Relaxed structures from a DFT study of Ti on Si's site at the Si core of the basal 90° Shockley partial in SiC (P63mc)

They can include metastable forms and reference structures, such as a clean host or a free molecule. Learned potentials proposed many of the starting structures, and made any amorphous part.

The defect in the dipole's cell (C448Si447Ti), relaxed in r2SCAN:
896
Lattice="19.5304 -20.1947 -1.4829 17.7455 20.1947 1.5496 0 0 12.3107" pbc="T T T"
C 7.013 -2.979 -0.084
Si 5.336 -2.253 -0.105
C 19.106 -17.969 -0.037
Si 20.903 -17.345 -0.037
C 20.985 -15.45 -0.012
C 15.689 -15.426 -0.016
Si 17.463 -14.802 -0.01
Si 22.777 -14.825 -0.005
C 17.499 -12.909 0.012
C 22.815 -12.919 0.021
Si 15.736 -12.278 0.014
Si 21.042 -12.285 0.02
Si 26.389 -12.312 0.045
C 10.428 -10.418 0.024
C 15.735 -10.398 0.033
C 21.052 -10.39 0.04
Si 13.962 -9.781 0.033
Si 19.271 -9.76 0.041
Si 24.619 -9.745 0.049
C 8.648 -7.953 0.006
Si 10.42 -7.358 0.038
C 31.824 -5.321 0.028
Si 6.936 -4.853 -0.033
Si 28.185 -4.577 0.03
C 33.755 -2.813 -0.006
C 28.176 -2.604 -0.014
Si 31.992 -2.152 -0.02
C 26.4 -10.393 0.051
C 13.939 -7.902 0.052
C 19.248 -7.863 0.061
C 24.616 -7.827 0.064
C 29.978 -7.828 0.052
Si 15.694 -7.26 0.061
Si 21.02 -7.23 0.067
Si 26.401 -7.175 0.065
C 10.411 -5.509 0.062
C 15.641 -5.376 0.087
C 20.963 -5.338 0.089
C 26.385 -5.253 0.08
Si 12.137 -4.82 0.085
Si 17.388 -4.728 0.093
Si 22.73 -4.688 0.097
C 12.082 -2.935 0.133
C 17.271 -2.835 0.118
C 22.593 -2.795 0.137
Si 15.476 -2.219 0.127
Si 20.775 -2.185 0.127
Si 26.215 -2.066 0.146
C 20.562 -0.301 0.145
Si 18.759 0.324 0.133
Si 10.319 -2.408 0.157
C 15.249 -0.334 0.154
Si 13.423 0.279 0.199
Si 24.035 0.375 0.2
C 25.834 -0.211 0.31
C 9.896 -0.574 0.452
C 8.309 -0.558 1.101
C 29.623 -0.197 1.3
C 4.441 -2.875 1.446
Si 7.891 -2.391 1.441
Si 2.719 -2.213 1.449
C 2.935 -0.317 1.409
Si 4.762 0.294 1.363
Si 31.415 0.384 1.422
C 4.939 2.185 1.428
Si 6.778 2.769 1.437
Si 18.247 -17.333 1.504
C 23.658 -15.469 1.53
C 18.329 -15.441 1.525
Si 14.833 -14.779 1.527
Si 20.111 -14.812 1.53
C 14.856 -12.896 1.549
Si 7.767 -7.351 1.538
C 7.78 -5.495 1.521
C 31.008 -2.76 1.525
Si 34.682 -2.186 1.524
Si 29.215 -2.053 1.493
C 34.887 -0.292 1.487
Si 36.689 0.333 1.498
C 31.587 2.273 1.497
Si 33.362 2.88 1.509
Si 28.165 3.018 1.526
C 6.82 4.678 1.493
C 28.178 4.866 1.541
Si 29.948 5.448 1.538
C 12.208 9.777 1.55
Si 10.432 10.438 1.543
C 15.803 12.309 1.528
C 21.101 12.284 1.533
Si 17.588 12.931 1.526
Si 22.873 12.887 1.535
Si 12.248 12.972 1.528
C 17.65 14.824 1.504
C 22.91 14.763 1.51
Si 14.11 15.484 1.502
Si 19.44 15.452 1.499
C 19.561 17.349 1.467
Si 17.819 17.996 1.468
C 20.151 -12.912 1.554
C 25.488 -12.943 1.576
Si 13.091 -12.274 1.551
Si 18.383 -12.283 1.555
Si 23.713 -12.293 1.566
C 13.087 -10.408 1.568
C 18.388 -10.394 1.575
C 23.725 -10.387 1.583
Si 11.312 -9.808 1.566
Si 16.612 -9.766 1.576
Si 21.942 -9.753 1.583
Si 27.292 -9.745 1.593
C 11.301 -7.947 1.577
C 16.586 -7.876 1.597
C 21.927 -7.848 1.602
C 27.298 -7.817 1.6
Si 13.052 -7.299 1.593
Si 18.349 -7.243 1.603
Si 23.706 -7.206 1.607
Si 29.083 -7.171 1.587
C 13.017 -5.426 1.62
C 18.29 -5.356 1.627
C 23.664 -5.306 1.627
C 29.097 -5.236 1.573
Si 9.542 -4.918 1.602
Si 14.749 -4.753 1.63
Si 20.048 -4.713 1.633
Si 30.931 -4.661 1.56
Si 25.446 -4.641 1.631
C 10.508 2.085 1.648
C 21.244 2.231 1.649
C 26.428 2.392 1.642
Si 12.301 2.77 1.648
Si 17.695 2.838 1.643
Si 22.982 2.879 1.649
C 12.235 4.673 1.604
C 17.611 4.727 1.613
C 22.918 4.763 1.613
Si 8.626 5.289 1.561
Si 14.019 5.332 1.604
Si 19.376 5.366 1.609
Si 24.66 5.432 1.599
C 8.636 7.221 1.554
C 13.991 7.239 1.579
C 19.338 7.259 1.584
C 24.641 7.302 1.579
C 29.953 7.318 1.559
Si 12.204 7.864 1.569
Si 17.558 7.88 1.579
Si 22.868 7.895 1.581
Si 28.179 7.919 1.563
C 17.551 9.771 1.557
C 22.856 9.767 1.563
Si 15.778 10.407 1.55
Si 21.089 10.397 1.556
Si 26.397 10.379 1.566
C 9.557 -3.087 1.667
C 14.647 -2.86 1.663
C 19.921 -2.821 1.662
C 25.347 -2.742 1.68
Si 12.864 -2.261 1.682
Si 18.115 -2.201 1.66
Si 23.476 -2.154 1.672
C 17.911 -0.316 1.673
C 23.21 -0.276 1.725
Si 16.099 0.309 1.685
Si 21.409 0.34 1.686
C 15.933 2.202 1.652
C 12.573 -0.378 1.765
Si 10.703 0.186 1.892
Si 26.62 0.548 1.889
Si 7.493 0.207 2.747
Si 28.834 0.545 2.804
C 5.622 -0.359 2.874
C 19.106 -17.969 3.04
Si 20.903 -17.345 3.04
Si 6.936 -4.853 3.045
C 7.013 -2.979 2.993
Si 5.336 -2.253 2.973
C 32.242 -0.264 2.975
Si 2.077 0.322 2.956
Si 34.041 0.348 3.019
C 7.685 2.106 2.967
C 2.243 2.214 2.98
C 34.207 2.238 3.046
C 29.008 2.392 3.042
Si 4.057 2.828 2.975
Si 30.767 2.941 3.044
Si 5.931 5.334 3.033
C 14.984 14.839 3.044
C 20.293 14.807 3.043
Si 22.073 15.422 3.04
Si 16.786 15.465 3.039
C 16.906 17.363 3.013
C 20.985 -15.45 3.065
C 15.689 -15.426 3.062
Si 17.463 -14.802 3.068
Si 22.777 -14.825 3.073
C 17.499 -12.909 3.09
C 22.815 -12.92 3.099
Si 15.736 -12.278 3.091
Si 21.042 -12.285 3.098
Si 26.389 -12.312 3.123
C 10.428 -10.418 3.102
C 15.735 -10.398 3.111
C 21.052 -10.39 3.117
C 26.399 -10.394 3.129
Si 13.962 -9.781 3.111
Si 19.271 -9.76 3.118
Si 24.619 -9.745 3.126
C 8.648 -7.953 3.083
C 13.939 -7.902 3.13
C 19.249 -7.863 3.139
C 24.616 -7.827 3.142
C 29.976 -7.826 3.127
Si 10.419 -7.358 3.116
Si 15.694 -7.26 3.139
Si 21.021 -7.229 3.144
Si 26.401 -7.176 3.143
C 10.411 -5.509 3.14
C 31.819 -5.319 3.101
Si 28.183 -4.575 3.11
C 33.745 -2.812 3.066
C 28.173 -2.602 3.074
Si 31.975 -2.152 3.05
Si 9.543 2.693 3.139
C 9.527 4.627 3.118
C 14.933 4.71 3.15
C 25.543 4.832 3.138
C 30.812 4.814 3.072
Si 11.319 5.297 3.133
Si 16.707 5.354 3.146
Si 22.027 5.383 3.147
Si 27.299 5.464 3.092
C 11.31 7.221 3.11
C 16.67 7.252 3.121
C 21.994 7.268 3.123
C 27.294 7.324 3.1
Si 9.531 7.866 3.094
Si 14.884 7.872 3.115
Si 20.218 7.884 3.12
Si 25.519 7.912 3.114
C 9.537 9.789 3.082
C 14.884 9.772 3.092
C 20.208 9.768 3.098
C 25.511 9.772 3.107
Si 13.107 10.415 3.086
Si 18.439 10.404 3.092
Si 23.738 10.386 3.099
C 13.131 12.327 3.068
C 18.46 12.299 3.069
C 23.74 12.259 3.079
Si 14.925 12.943 3.064
Si 20.236 12.918 3.067
C 15.641 -5.376 3.164
C 20.965 -5.337 3.167
C 26.385 -5.255 3.157
Si 12.137 -4.82 3.163
Si 17.387 -4.728 3.17
Si 22.734 -4.69 3.174
C 12.082 -2.935 3.211
C 17.268 -2.836 3.195
C 22.613 -2.797 3.206
Si 10.319 -2.408 3.234
Si 15.475 -2.219 3.204
Si 20.784 -2.186 3.2
Si 26.226 -2.071 3.211
C 15.248 -0.334 3.232
C 20.568 -0.302 3.22
Si 18.762 0.324 3.209
C 13.242 2.171 3.2
C 18.6 2.216 3.185
C 23.863 2.262 3.194
Si 15.015 2.818 3.185
Si 20.352 2.853 3.182
Si 25.567 2.971 3.179
C 20.272 4.739 3.153
Si 13.423 0.279 3.277
Si 24.041 0.371 3.277
C 25.838 -0.217 3.383
C 9.896 -0.574 3.53
C 8.309 -0.558 4.179
C 29.624 -0.197 4.379
Si 4.762 0.294 4.441
C 4.441 -2.875 4.524
Si 7.891 -2.391 4.519
Si 2.719 -2.213 4.526
C 2.935 -0.317 4.487
Si 31.416 0.384 4.5
C 4.939 2.185 4.505
Si 6.778 2.769 4.515
C 19.562 17.349 4.545
Si 17.82 17.996 4.545
C 18.013 19.892 4.518
Si 18.247 -17.333 4.582
C 23.658 -15.47 4.608
C 18.329 -15.441 4.603
Si 14.832 -14.779 4.605
Si 20.111 -14.811 4.608
C 14.856 -12.896 4.627
C 20.151 -12.912 4.632
Si 13.09 -12.274 4.629
Si 18.383 -12.283 4.633
Si 23.713 -12.293 4.644
C 13.087 -10.408 4.646
Si 11.312 -9.809 4.644
Si 7.767 -7.351 4.616
C 7.78 -5.495 4.599
C 29.098 -5.237 4.65
Si 30.932 -4.662 4.636
C 31.009 -2.761 4.602
Si 34.682 -2.186 4.596
Si 29.217 -2.054 4.573
C 34.887 -0.292 4.562
Si 36.689 0.333 4.574
C 31.587 2.273 4.574
Si 33.362 2.88 4.587
Si 28.166 3.017 4.604
C 6.82 4.678 4.571
C 28.178 4.865 4.619
Si 8.626 5.288 4.638
Si 29.948 5.448 4.616
C 8.636 7.22 4.632
C 29.953 7.317 4.637
Si 12.204 7.864 4.647
Si 28.179 7.919 4.641
C 12.208 9.777 4.627
C 17.552 9.771 4.634
C 22.857 9.767 4.641
Si 10.431 10.438 4.62
Si 15.778 10.407 4.628
Si 21.089 10.397 4.634
Si 26.397 10.379 4.644
C 15.804 12.308 4.606
C 21.101 12.283 4.611
Si 17.588 12.931 4.603
Si 22.873 12.887 4.612
Si 12.246 12.973 4.603
C 17.651 14.823 4.581
C 22.91 14.763 4.588
Si 14.106 15.484 4.577
Si 19.44 15.452 4.577
C 25.488 -12.943 4.654
C 18.388 -10.394 4.653
C 23.725 -10.387 4.661
Si 16.612 -9.766 4.654
Si 21.942 -9.753 4.661
Si 27.292 -9.746 4.671
C 11.301 -7.947 4.655
C 16.586 -7.876 4.675
C 21.927 -7.849 4.68
C 27.298 -7.818 4.678
Si 13.052 -7.299 4.671
Si 18.349 -7.243 4.681
Si 23.706 -7.207 4.685
Si 29.084 -7.171 4.664
C 13.017 -5.426 4.698
C 18.291 -5.356 4.704
C 23.664 -5.306 4.707
Si 9.542 -4.918 4.68
Si 14.749 -4.753 4.708
Si 20.048 -4.713 4.71
Si 25.446 -4.644 4.707
C 9.557 -3.087 4.744
C 14.647 -2.86 4.741
C 19.922 -2.821 4.733
C 25.351 -2.744 4.738
Si 18.116 -2.201 4.734
Si 23.479 -2.155 4.749
C 17.912 -0.316 4.749
C 10.508 2.085 4.726
C 15.933 2.202 4.729
C 21.244 2.231 4.726
C 26.429 2.389 4.72
Si 12.301 2.77 4.726
Si 17.696 2.838 4.719
Si 22.982 2.878 4.726
C 12.235 4.673 4.682
C 17.611 4.727 4.69
C 22.918 4.762 4.69
Si 14.019 5.332 4.682
Si 19.376 5.366 4.686
Si 24.661 5.431 4.676
C 13.991 7.239 4.656
C 19.338 7.259 4.662
C 24.642 7.3 4.657
Si 17.558 7.88 4.657
Si 22.868 7.895 4.658
Si 12.864 -2.261 4.76
C 12.573 -0.378 4.843
C 23.212 -0.277 4.801
Si 16.1 0.309 4.761
Si 21.41 0.34 4.762
Si 10.703 0.186 4.97
Si 26.621 0.545 4.964
Si 7.493 0.207 5.825
Si 28.835 0.541 5.884
C 5.622 -0.359 5.951
Si 2.077 0.322 6.034
C 7.685 2.106 6.045
C 19.106 -17.969 6.118
Si 20.903 -17.345 6.118
C 20.985 -15.45 6.143
C 15.689 -15.426 6.14
Si 17.463 -14.802 6.145
Si 6.936 -4.853 6.122
C 7.013 -2.979 6.071
C 33.756 -2.814 6.138
Si 5.336 -2.253 6.051
Si 31.993 -2.153 6.12
C 32.245 -0.264 6.051
Si 34.042 0.349 6.096
C 2.243 2.214 6.057
C 34.208 2.239 6.123
C 29.008 2.389 6.121
Si 4.057 2.828 6.053
Si 30.767 2.939 6.122
C 30.811 4.813 6.149
Si 5.931 5.334 6.111
C 13.132 12.326 6.144
C 18.46 12.299 6.146
Si 14.925 12.943 6.14
Si 20.236 12.918 6.145
C 14.984 14.839 6.118
C 20.293 14.807 6.121
Si 22.073 15.422 6.118
Si 16.786 15.465 6.115
C 16.906 17.363 6.087
Si 22.777 -14.825 6.15
C 17.499 -12.909 6.168
C 22.815 -12.919 6.177
Si 15.735 -12.278 6.169
Si 21.042 -12.286 6.175
Si 26.389 -12.312 6.201
C 10.428 -10.418 6.18
C 15.735 -10.398 6.189
C 21.052 -10.39 6.195
C 26.4 -10.394 6.207
Si 13.962 -9.781 6.189
Si 19.271 -9.76 6.196
Si 24.619 -9.745 6.204
C 8.648 -7.953 6.161
C 13.939 -7.902 6.207
C 19.248 -7.864 6.216
C 24.616 -7.828 6.22
C 29.979 -7.83 6.201
Si 10.42 -7.358 6.193
Si 15.694 -7.26 6.216
Si 21.02 -7.23 6.222
Si 26.401 -7.177 6.22
C 10.411 -5.509 6.218
C 15.641 -5.376 6.242
C 20.963 -5.338 6.244
C 26.387 -5.257 6.233
C 31.824 -5.322 6.174
Si 12.137 -4.82 6.241
Si 17.388 -4.728 6.247
Si 28.187 -4.579 6.189
C 28.184 -2.606 6.157
Si 9.543 2.693 6.217
C 9.527 4.627 6.196
C 14.933 4.71 6.227
C 20.271 4.739 6.23
C 25.543 4.83 6.216
Si 11.319 5.297 6.211
Si 16.707 5.354 6.223
Si 22.026 5.384 6.224
Si 27.299 5.463 6.17
C 11.31 7.22 6.188
C 16.67 7.252 6.199
C 21.994 7.269 6.2
C 27.294 7.324 6.178
Si 9.531 7.866 6.171
Si 14.884 7.872 6.192
Si 20.218 7.884 6.197
Si 25.519 7.911 6.191
C 9.538 9.788 6.159
C 14.884 9.771 6.17
C 20.208 9.768 6.176
C 25.511 9.772 6.184
Si 13.107 10.415 6.163
Si 18.439 10.404 6.169
Si 23.738 10.386 6.177
C 23.74 12.259 6.157
Si 22.731 -4.689 6.251
C 12.082 -2.935 6.289
C 17.271 -2.835 6.272
C 22.599 -2.795 6.277
Si 10.319 -2.408 6.312
Si 15.476 -2.219 6.282
Si 20.778 -2.185 6.273
Si 26.224 -2.074 6.277
C 15.249 -0.334 6.309
C 20.564 -0.302 6.294
Si 18.76 0.324 6.285
C 13.242 2.171 6.277
C 18.599 2.216 6.262
C 23.861 2.263 6.272
Si 15.015 2.818 6.262
Si 20.35 2.853 6.259
Si 25.566 2.968 6.256
Si 13.423 0.279 6.355
Si 24.036 0.372 6.354
C 25.832 -0.22 6.457
C 9.896 -0.574 6.607
C 8.309 -0.558 7.256
C 29.628 -0.201 7.458
Si 4.761 0.294 7.518
C 4.441 -2.875 7.602
Si 7.891 -2.391 7.597
Si 2.718 -2.213 7.604
Si 29.269 -2.071 7.644
C 2.934 -0.317 7.564
C 34.887 -0.292 7.64
Si 31.418 0.383 7.578
C 4.939 2.185 7.583
Si 6.778 2.769 7.593
C 6.82 4.678 7.649
C 19.561 17.349 7.622
Si 17.819 17.996 7.622
C 18.012 19.892 7.595
Si 18.247 -17.333 7.659
C 23.658 -15.47 7.685
C 18.329 -15.441 7.681
Si 14.832 -14.78 7.682
Si 20.111 -14.811 7.686
C 14.856 -12.897 7.704
C 20.151 -12.912 7.709
C 25.489 -12.943 7.732
Si 13.09 -12.274 7.706
Si 18.383 -12.283 7.71
Si 23.713 -12.293 7.722
C 13.087 -10.408 7.723
C 18.388 -10.394 7.731
C 23.726 -10.386 7.739
Si 11.312 -9.808 7.721
Si 16.612 -9.766 7.732
Si 21.941 -9.754 7.739
Si 27.292 -9.744 7.749
C 11.301 -7.947 7.733
Si 7.767 -7.351 7.694
Si 13.052 -7.299 7.748
Si 29.089 -7.176 7.739
C 7.78 -5.495 7.676
C 29.111 -5.251 7.719
Si 30.943 -4.665 7.709
C 31.048 -2.766 7.663
Si 34.682 -2.186 7.675
Si 36.689 0.333 7.652
C 31.588 2.272 7.652
Si 33.362 2.88 7.665
Si 28.165 3.013 7.682
C 28.177 4.863 7.697
Si 8.626 5.288 7.716
Si 29.947 5.447 7.694
C 8.636 7.221 7.71
C 13.992 7.239 7.734
C 19.338 7.259 7.739
C 24.641 7.301 7.734
C 29.953 7.316 7.714
Si 12.204 7.864 7.724
Si 17.558 7.88 7.734
Si 22.868 7.895 7.735
Si 28.179 7.919 7.718
C 12.208 9.777 7.704
C 17.551 9.771 7.712
C 22.856 9.766 7.718
Si 10.432 10.437 7.696
Si 15.778 10.407 7.705
Si 21.089 10.397 7.711
Si 26.397 10.379 7.722
C 15.803 12.309 7.683
C 21.101 12.283 7.689
Si 17.588 12.931 7.681
Si 22.873 12.887 7.69
Si 12.248 12.971 7.679
C 17.65 14.824 7.658
C 22.91 14.763 7.666
Si 14.11 15.483 7.652
Si 19.44 15.452 7.654
C 16.586 -7.876 7.752
C 21.926 -7.851 7.758
C 27.299 -7.814 7.756
Si 18.349 -7.243 7.759
Si 23.704 -7.21 7.763
C 13.017 -5.426 7.776
C 18.29 -5.355 7.782
C 23.657 -5.314 7.785
Si 9.542 -4.918 7.758
Si 14.749 -4.753 7.785
Si 20.048 -4.713 7.788
Si 25.434 -4.649 7.774
C 9.557 -3.087 7.822
C 14.648 -2.86 7.818
C 19.924 -2.82 7.812
C 25.285 -2.77 7.755
Si 12.865 -2.261 7.838
Si 18.117 -2.201 7.813
Si 23.46 -2.15 7.822
C 17.912 -0.315 7.827
Si 16.1 0.309 7.839
Si 21.403 0.342 7.837
C 10.508 2.085 7.804
C 15.933 2.202 7.806
C 21.239 2.233 7.803
C 26.428 2.386 7.798
Si 12.301 2.77 7.803
Si 17.695 2.838 7.797
Si 22.976 2.884 7.802
C 12.235 4.673 7.76
C 17.611 4.727 7.768
C 22.915 4.766 7.766
Si 14.019 5.332 7.759
Si 19.376 5.366 7.764
Si 24.66 5.431 7.753
C 12.574 -0.378 7.92
C 23.2 -0.272 7.877
Si 10.703 0.186 8.047
Si 26.603 0.534 8.05
Si 7.493 0.207 8.903
C 5.622 -0.359 9.029
Si 28.835 0.532 8.963
C 7.013 -2.979 9.149
Si 5.335 -2.253 9.128
C 32.247 -0.265 9.13
Si 2.077 0.322 9.112
C 7.685 2.106 9.122
C 2.243 2.214 9.135
Si 4.057 2.828 9.13
C 19.106 -17.969 9.196
Si 20.904 -17.345 9.196
C 20.985 -15.45 9.221
C 15.689 -15.426 9.217
Si 17.463 -14.802 9.223
Si 22.777 -14.825 9.228
C 17.499 -12.909 9.245
Si 15.735 -12.278 9.247
C 8.648 -7.953 9.239
Si 6.936 -4.853 9.2
C 33.755 -2.814 9.222
C 28.358 -2.663 9.21
Si 31.991 -2.155 9.205
Si 34.043 0.348 9.174
C 34.209 2.238 9.201
C 29.006 2.384 9.199
Si 30.766 2.937 9.199
C 30.811 4.811 9.227
Si 5.931 5.334 9.189
Si 27.298 5.463 9.247
Si 9.531 7.867 9.249
C 9.538 9.79 9.237
C 14.884 9.772 9.248
Si 13.107 10.415 9.241
Si 18.439 10.404 9.247
C 13.131 12.327 9.222
C 18.46 12.299 9.224
C 23.74 12.259 9.234
Si 14.924 12.943 9.218
Si 20.236 12.918 9.223
C 14.983 14.84 9.197
C 20.293 14.807 9.198
Si 22.073 15.422 9.195
Si 16.785 15.465 9.193
C 16.906 17.363 9.166
C 22.815 -12.919 9.255
Si 21.041 -12.286 9.253
Si 26.389 -12.312 9.278
C 10.428 -10.418 9.257
C 15.735 -10.398 9.266
C 21.051 -10.39 9.273
C 26.4 -10.393 9.284
Si 13.962 -9.781 9.266
Si 19.271 -9.76 9.274
Si 24.621 -9.743 9.282
C 13.939 -7.902 9.285
C 19.248 -7.864 9.294
C 24.619 -7.823 9.298
C 29.978 -7.827 9.282
Si 10.42 -7.358 9.271
Si 15.694 -7.26 9.294
Si 21.019 -7.23 9.3
Si 26.405 -7.165 9.299
C 10.412 -5.509 9.295
C 15.641 -5.376 9.32
C 20.962 -5.338 9.322
C 31.823 -5.319 9.256
C 26.395 -5.224 9.313
Si 12.137 -4.82 9.318
Si 17.388 -4.728 9.325
Si 22.73 -4.691 9.329
Si 28.233 -4.581 9.261
C 18.598 2.217 9.34
C 23.846 2.278 9.349
Si 9.543 2.693 9.294
Si 15.015 2.818 9.34
Si 20.349 2.854 9.337
Si 25.561 2.967 9.335
C 9.527 4.627 9.273
C 14.933 4.71 9.305
C 20.271 4.74 9.308
C 25.541 4.83 9.293
Si 11.319 5.297 9.289
Si 16.707 5.354 9.301
Si 22.026 5.385 9.302
C 11.31 7.221 9.265
C 16.67 7.252 9.276
C 21.994 7.269 9.278
C 27.293 7.324 9.256
Si 14.884 7.872 9.27
Si 20.218 7.884 9.275
Si 25.519 7.912 9.269
C 20.208 9.768 9.254
C 25.511 9.772 9.262
Si 23.738 10.386 9.254
C 12.082 -2.935 9.367
C 17.271 -2.835 9.35
C 22.605 -2.797 9.361
Si 10.32 -2.407 9.39
Si 15.476 -2.219 9.359
Si 20.779 -2.185 9.355
Ti 26.3 -2.113 9.37
C 15.25 -0.334 9.387
C 20.564 -0.301 9.375
Si 13.423 0.279 9.432
Si 18.76 0.324 9.364
Si 24.005 0.393 9.434
C 13.242 2.171 9.355
C 25.774 -0.157 9.552
C 9.896 -0.574 9.685
C 8.309 -0.558 10.334
C 29.634 -0.202 10.536
C 2.935 -0.317 10.642
Si 4.761 0.294 10.596
Si 18.247 -17.333 10.737
C 4.441 -2.875 10.679
Si 7.891 -2.391 10.674
Si 2.718 -2.213 10.682
Si 29.267 -2.066 10.724
C 34.887 -0.292 10.719
Si 36.689 0.333 10.731
Si 31.421 0.383 10.656
C 4.939 2.185 10.661
C 31.589 2.272 10.73
Si 6.778 2.769 10.67
Si 33.362 2.88 10.743
C 6.82 4.678 10.726
C 17.649 14.824 10.736
C 22.91 14.763 10.743
Si 14.11 15.484 10.733
Si 19.439 15.452 10.732
C 19.561 17.349 10.7
Si 17.818 17.996 10.7
C 18.012 19.892 10.673
C 23.658 -15.47 10.763
C 18.329 -15.441 10.758
Si 14.832 -14.779 10.76
Si 20.111 -14.811 10.763
C 14.856 -12.896 10.782
C 20.151 -12.912 10.787
C 25.488 -12.943 10.809
Si 13.091 -12.274 10.784
Si 18.382 -12.283 10.788
Si 23.713 -12.292 10.799
C 13.087 -10.408 10.801
C 18.387 -10.394 10.808
C 23.726 -10.386 10.816
Si 11.312 -9.808 10.799
Si 16.612 -9.766 10.809
Si 21.941 -9.753 10.816
Si 27.292 -9.744 10.826
C 11.301 -7.947 10.81
C 16.586 -7.876 10.83
C 21.926 -7.85 10.835
C 27.3 -7.813 10.833
Si 7.767 -7.351 10.771
Si 13.052 -7.299 10.826
Si 18.349 -7.243 10.836
Si 23.705 -7.208 10.84
Si 29.088 -7.174 10.823
C 7.78 -5.495 10.754
C 29.11 -5.247 10.812
Si 9.542 -4.918 10.835
Si 30.942 -4.664 10.797
C 31.046 -2.765 10.772
Si 34.682 -2.186 10.756
Si 28.165 3.018 10.759
C 12.235 4.673 10.837
C 17.611 4.727 10.846
C 22.915 4.767 10.848
C 28.178 4.866 10.774
Si 8.626 5.289 10.794
Si 14.019 5.332 10.837
Si 19.376 5.367 10.842
Si 24.66 5.432 10.831
Si 29.947 5.448 10.771
C 8.636 7.221 10.787
C 13.991 7.239 10.812
C 19.338 7.259 10.817
C 24.641 7.301 10.812
C 29.953 7.317 10.792
Si 12.204 7.864 10.802
Si 17.558 7.88 10.812
Si 22.867 7.895 10.814
Si 28.179 7.919 10.796
C 12.208 9.777 10.782
C 17.551 9.771 10.79
C 22.856 9.767 10.796
Si 10.432 10.438 10.775
Si 15.778 10.407 10.783
Si 21.089 10.397 10.789
Si 26.397 10.379 10.799
C 15.803 12.309 10.761
C 21.101 12.284 10.766
Si 17.587 12.931 10.759
Si 22.873 12.887 10.768
Si 12.248 12.973 10.759
C 13.017 -5.426 10.853
C 18.29 -5.355 10.86
C 23.658 -5.31 10.86
Si 14.749 -4.753 10.863
Si 20.048 -4.713 10.866
Si 25.433 -4.641 10.874
C 9.557 -3.087 10.9
C 14.648 -2.86 10.896
C 19.923 -2.819 10.892
Si 12.865 -2.261 10.915
Si 18.117 -2.201 10.891
Si 23.454 -2.149 10.914
C 17.912 -0.315 10.905
Si 16.1 0.309 10.917
Si 21.401 0.343 10.922
C 10.508 2.085 10.881
C 15.933 2.202 10.885
C 21.239 2.233 10.883
C 26.428 2.399 10.879
Si 12.301 2.77 10.881
Si 17.695 2.838 10.875
Si 22.975 2.885 10.883
C 25.273 -2.76 10.979
C 12.574 -0.378 10.998
C 23.195 -0.272 10.963
Si 10.703 0.186 11.125
Si 26.61 0.552 11.123
Si 7.493 0.207 11.98
Si 28.836 0.54 12.032
C 5.622 -0.359 12.107
C 32.247 -0.264 12.21
Si 2.077 0.322 12.189
C 7.685 2.106 12.2
C 2.243 2.214 12.213
Si 4.057 2.828 12.208
C 16.906 17.363 12.245
Si 34.043 0.349 12.254
C 34.208 2.239 12.279
C 29.007 2.388 12.274
Si 30.767 2.939 12.276
C 30.811 4.813 12.304
Si 5.931 5.334 12.266
Si 27.299 5.465 12.324
C 11.31 7.221 12.343
C 27.294 7.325 12.333
Si 9.531 7.867 12.327
Si 14.884 7.873 12.348
Si 25.519 7.912 12.346
C 9.538 9.79 12.315
C 14.883 9.772 12.326
C 20.207 9.768 12.332
C 25.511 9.772 12.339
Si 13.107 10.416 12.319
Si 18.439 10.404 12.325
Si 23.738 10.386 12.332
C 13.131 12.327 12.301
C 18.46 12.299 12.302
C 23.74 12.259 12.312
Si 14.924 12.944 12.297
Si 20.236 12.919 12.3
C 14.983 14.84 12.276
C 20.293 14.807 12.276
Si 22.073 15.422 12.273
Si 16.785 15.465 12.272
C 13.242 2.171 12.433
C 18.598 2.217 12.419
C 23.861 2.265 12.426
Si 9.543 2.693 12.372
Si 15.015 2.818 12.418
Si 20.349 2.854 12.417
Si 25.565 2.974 12.414
C 9.527 4.628 12.351
C 14.933 4.71 12.383
C 20.271 4.74 12.387
C 25.542 4.834 12.372
Si 11.319 5.297 12.366
Si 16.707 5.354 12.379
Si 22.026 5.385 12.382
C 16.67 7.252 12.354
C 21.994 7.27 12.357
Si 20.218 7.885 12.353
C 18.012 19.892 13.752
